Relaxed surfaces of SiC (Pnma)

Miller indices refer to the conventional cell with roughly a = 5.1 Å, b = 9.2 Å, c = 5.3 Å. A slab's termination, or an adsorbate's site, needn't be the most stable one. Unless it was free, the lattice is the bulk crystal's, which may come from another functional.

A (100) slab (24 C and 24 Si atoms), relaxed in r2SCAN:
48
Lattice="5.3375 0 0 0 9.2578 0 0 0 22.212" pbc="T T F"
C 2.22 2.314 7.011
C 4.887 0.779 7.118
C 4.887 3.85 7.118
Si 0.401 5.328 7.149
Si 0.401 8.559 7.149
Si 3.079 6.943 7.236
Si 0.497 2.314 7.525
C 2.196 5.414 7.467
C 4.879 6.943 7.499
C 2.196 8.472 7.467
Si 3.128 0.883 7.553
Si 3.128 3.746 7.553
C 0.441 2.314 9.542
Si 2.214 5.406 9.498
Si 4.904 6.943 9.522
Si 2.214 8.481 9.498
C 3.121 0.806 9.565
C 3.121 3.823 9.565
C 0.467 5.438 10.096
C 3.126 6.943 10.088
C 0.467 8.449 10.096
Si 4.865 0.823 10.165
Si 2.199 2.314 10.159
Si 4.865 3.806 10.165
Si 0.472 5.451 12.048
Si 0.472 8.435 12.048
C 4.87 0.809 12.116
C 2.212 2.314 12.124
C 4.87 3.82 12.116
Si 3.138 6.943 12.053
C 2.217 5.435 12.648
C 2.217 8.452 12.648
Si 3.124 0.777 12.714
Si 0.434 2.314 12.69
Si 3.124 3.852 12.714
C 4.897 6.943 12.67
C 3.141 0.786 14.745
C 0.458 2.314 14.713
C 3.141 3.843 14.745
Si 2.21 5.512 14.659
Si 4.84 6.943 14.687
Si 2.21 8.374 14.659
Si 2.259 2.314 14.976
Si 4.936 0.699 15.063
Si 4.936 3.93 15.063
C 0.45 5.408 15.094
C 0.45 8.479 15.094
C 3.118 6.943 15.201

A (010) slab (24 C and 24 Si atoms), relaxed in r2SCAN:
48
Lattice="5.1483 0 0 0 5.3375 0 0 0 30.6046" pbc="T T F"
C 4.226 0.484 6.875
C 1.652 2.185 6.875
Si 0.82 0.616 7.034
Si 3.394 2.053 7.034
Si 0.925 3.117 8.307
C 4.162 3.138 8.333
C 1.588 4.868 8.333
Si 3.499 4.889 8.307
Si 0.897 0.474 9.859
C 4.133 0.454 9.855
C 1.559 2.215 9.855
Si 3.471 2.195 9.859
Si 1.667 3.137 11.488
C 3.58 3.132 11.489
C 1.006 4.874 11.489
Si 4.241 4.869 11.488
Si 1.668 0.45 12.987
C 3.575 0.457 12.99
C 1.001 2.211 12.99
Si 4.243 2.219 12.987
Si 1.671 3.138 14.487
C 3.582 3.132 14.485
C 1.007 4.874 14.485
Si 4.245 4.868 14.487
Si 0.903 0.469 16.117
C 4.141 0.463 16.12
C 1.567 2.205 16.12
Si 3.477 2.2 16.117
Si 0.906 3.118 17.617
C 4.147 3.126 17.615
C 1.573 4.88 17.615
Si 3.48 4.888 17.617
Si 0.907 0.469 19.117
C 4.142 0.464 19.115
C 1.568 2.205 19.115
Si 3.481 2.2 19.117
Si 1.677 3.143 20.745
C 3.59 3.123 20.75
C 1.015 4.884 20.75
Si 4.251 4.863 20.745
Si 1.649 0.449 22.297
C 3.561 0.47 22.272
C 0.986 2.199 22.272
Si 4.223 2.22 22.297
Si 1.754 3.285 23.571
Si 4.328 4.721 23.571
C 3.496 3.152 23.73
C 0.922 4.854 23.73

A (031) slab (48 C and 48 Si atoms), relaxed in r2SCAN:
96
Lattice="5.1483 0 0 0 18.4961 0 0 0 22.6835" pbc="T T F"
C 4.18 2.289 6.992
C 3.57 5.433 6.966
C 3.542 8.482 7.02
C 3.543 11.537 6.992
C 4.153 14.681 6.966
C 4.181 17.73 7.02
Si 0.753 2.298 7.145
Si 1.821 11.546 7.145
Si 1.844 5.466 7.151
Si 1.828 8.481 7.196
Si 0.73 14.714 7.151
Si 0.746 17.729 7.196
C 1.594 0.764 7.742
Si 3.505 0.764 7.723
Si 4.236 6.942 7.658
C 0.968 6.956 7.677
C 0.98 10.012 7.742
Si 4.217 10.012 7.723
C 1.606 16.204 7.677
Si 3.487 16.19 7.658
C 1.572 3.778 7.804
Si 3.523 3.791 7.757
C 1.002 13.026 7.804
Si 4.199 13.04 7.757
Si 0.869 0.82 9.565
C 4.117 0.81 9.552
Si 0.889 3.849 9.587
C 4.142 3.867 9.576
Si 0.877 6.937 9.629
C 4.162 6.93 9.608
Si 1.705 10.068 9.565
C 3.606 10.058 9.552
Si 1.685 13.097 9.587
C 3.58 13.115 9.576
Si 1.697 16.185 9.629
C 3.56 16.179 9.608
C 1.567 2.315 10.402
Si 3.473 2.316 10.395
C 1.582 5.387 10.424
Si 3.494 5.399 10.435
C 1.007 11.563 10.402
Si 4.249 11.564 10.395
C 0.992 14.635 10.424
Si 4.229 14.647 10.435
C 1.58 8.431 10.473
Si 3.501 8.428 10.473
C 0.994 17.679 10.473
Si 4.222 17.676 10.473
Si 0.926 5.441 12.21
C 4.154 5.438 12.211
Si 0.92 8.47 12.248
Si 1.648 14.689 12.21
C 3.568 14.686 12.211
Si 1.654 17.718 12.248
Si 1.675 2.304 12.288
C 3.582 2.306 12.282
C 4.157 8.482 12.259
Si 0.899 11.552 12.288
C 4.141 11.554 12.282
C 3.566 17.73 12.259
C 1.006 0.753 13.107
Si 4.259 0.772 13.096
C 1.032 3.811 13.131
Si 4.279 3.8 13.119
C 1.588 6.938 13.076
Si 3.452 6.932 13.055
C 1.568 10.002 13.107
Si 3.463 10.02 13.096
Si 3.444 13.048 13.119
C 1.543 13.059 13.131
C 0.986 16.186 13.076
Si 4.271 16.18 13.055
Si 1.625 0.829 14.927
C 3.576 0.843 14.879
C 3.554 3.857 14.942
Si 0.949 10.077 14.927
C 4.146 10.091 14.879
C 4.168 13.105 14.942
Si 1.643 3.857 14.96
Si 1.662 6.927 15.026
C 3.542 6.913 15.007
Si 0.931 13.105 14.96
Si 0.913 16.175 15.026
C 4.18 16.161 15.007
Si 4.395 2.323 15.538
Si 4.402 5.388 15.488
Si 4.419 8.403 15.532
Si 3.327 11.571 15.538
Si 3.321 14.636 15.488
Si 3.304 17.651 15.532
C 0.968 2.331 15.692
C 0.968 5.387 15.663
C 0.996 8.436 15.717
C 1.606 11.58 15.692
C 1.607 14.635 15.663
C 1.579 17.684 15.717

A (021) slab (36 C and 36 Si atoms), relaxed in r2SCAN:
72
Lattice="5.1483 0 0 0 14.1302 0 0 0 24.1184" pbc="T T F"
C 3.53 3.82 6.847
Si 1.799 3.736 7.05
C 0.955 2.205 7.416
Si 4.368 2.405 7.536
C 4.167 6.932 7.472
Si 0.748 6.925 7.656
C 1.021 5.139 7.944
Si 4.212 5.164 7.908
C 4.192 9.915 8.113
Si 0.758 9.881 8.284
Si 3.496 8.28 8.444
C 1.616 8.292 8.464
C 4.196 12.928 8.669
Si 0.775 12.907 8.834
Si 1.671 1.866 9.082
C 3.581 1.866 9.11
C 1.605 11.28 9.115
Si 3.518 11.285 9.095
C 1.595 0.114 9.746
Si 3.508 0.1 9.719
Si 1.683 4.852 9.727
C 3.586 4.883 9.719
C 1.016 3.184 10.257
Si 4.256 3.208 10.252
Si 1.702 7.897 10.377
C 3.567 7.897 10.358
C 0.998 6.216 10.849
Si 4.233 6.229 10.864
Si 0.875 10.988 10.916
C 4.122 10.982 10.898
C 1.001 9.207 11.498
Si 4.227 9.206 11.498
Si 0.901 13.972 11.493
C 4.148 13.984 11.493
C 1.567 12.306 12.02
Si 3.481 12.301 12.016
Si 0.907 2.845 12.102
C 4.141 2.84 12.098
C 1.574 1.163 12.625
Si 3.475 1.174 12.625
Si 1.653 5.94 12.62
C 3.575 5.94 12.621
C 1.548 4.165 13.22
Si 3.45 4.158 13.202
Si 1.659 8.918 13.254
C 3.572 8.931 13.269
Si 4.276 7.249 13.741
C 0.993 7.25 13.76
Si 1.681 11.939 13.867
C 3.59 11.962 13.861
Si 0.933 0.917 14.399
C 4.169 0.903 14.372
C 1.011 10.264 14.4
Si 4.257 10.295 14.392
Si 0.944 3.862 15.024
C 4.179 3.866 15.004
C 1.006 13.281 15.009
Si 4.245 13.281 15.037
Si 3.349 2.24 15.284
C 1.622 2.219 15.449
Si 0.922 6.867 15.675
C 4.19 6.855 15.654
Si 3.332 5.266 15.834
C 1.618 5.232 16.005
Si 1.638 9.983 16.21
C 3.595 10.008 16.175
Si 3.323 8.221 16.463
C 1.593 8.214 16.646
Si 1.794 12.742 16.583
C 3.529 12.942 16.702
Si 4.373 11.41 17.068
C 0.956 11.327 17.272
